Relaxed crystal structures

SrCd2Ge2 (I4/mmm), relaxed in PBE:
{"group": "I4/mmm", "cell": {"a": 4.533, "c": 12.028}, "sites": [["Sr", "2a", 0, 0, 0], ["Cd", "4d", 0, 0.5, 0.25], ["Ge", "4e", 0, 0, 0.3929]]}

Li2SrTe2 (I4/mmm), relaxed in PBE:
{"group": "I4/mmm", "cell": {"a": 4.303, "c": 14.583}, "sites": [["Sr", "2a", 0, 0, 0], ["Li", "4d", 0, 0.5, 0.25], ["Te", "4e", 0, 0, 0.3701]]}

SrMg2As2 (I4/mmm), relaxed in PBE:
{"group": "I4/mmm", "cell": {"a": 4.271, "c": 13.548}, "sites": [["Sr", "2a", 0, 0, 0], ["Mg", "4d", 0, 0.5, 0.25], ["As", "4e", 0, 0, 0.3702]]}

Sr2Sb2Te (I4/mmm), relaxed in PBE:
{"group": "I4/mmm", "cell": {"a": 4.348, "c": 18.033}, "sites": [["Te", "2a", 0, 0, 0], ["Sb", "4d", 0, 0.5, 0.25], ["Sr", "4e", 0, 0, 0.3967]]}

Sr2As2Te (I4/mmm), relaxed in PBE:
{"group": "I4/mmm", "cell": {"a": 4.08, "c": 17.572}, "sites": [["Te", "2a", 0, 0, 0], ["As", "4d", 0, 0.5, 0.25], ["Sr", "4e", 0, 0, 0.3912]]}

Li2SrSb2 (I4/mmm), relaxed in PBE:
{"group": "I4/mmm", "cell": {"a": 4.649, "c": 11.901}, "sites": [["Sr", "2a", 0, 0, 0], ["Li", "4d", 0, 0.5, 0.25], ["Sb", "4e", 0, 0, 0.3784]]}
